Relaxed surfaces of YPSe4 (P-1)

Miller indices refer to the conventional cell with roughly a = 6.7 Å, b = 6.9 Å, c = 8.0 Å, alpha = 87.9°, beta = 87.3°, gamma = 82.7°. A slab's termination, or an adsorbate's site, needn't be the most stable one. Unless it was free, the lattice is the bulk crystal's, which may come from another functional.

A (001) slab (4 P, 16 Se and 4 Y atoms), relaxed in r2SCAN+rVV10:
24
Lattice="6.6759 0 0 0.8082 6.8136 0 0 0 27.9085" pbc="T T F"
Se 4.594 5.441 7.635
Se 0.772 0.54 8.468
Se 1.415 3.944 8.679
P 2.871 5.607 8.929
Se 4.544 2.031 9.719
Y 6.199 5.862 9.935
Y 1.841 1.93 10.835
Se 3.495 5.799 11.063
P 5.165 2.222 11.847
Se 6.656 3.849 12.112
Se 6.429 0.442 12.277
Se 3.442 2.456 13.132
Se 4.865 5.885 14.777
Se 1.07 1.086 15.632
Se 1.651 4.492 15.797
P 3.142 6.119 16.062
Se 4.812 2.543 16.845
Y 6.466 6.412 17.073
Y 2.108 2.479 17.974
Se 3.763 6.31 18.19
P 5.436 2.734 18.98
Se 6.892 4.397 19.229
Se 6.727 0.988 19.44
Se 3.713 2.901 20.274
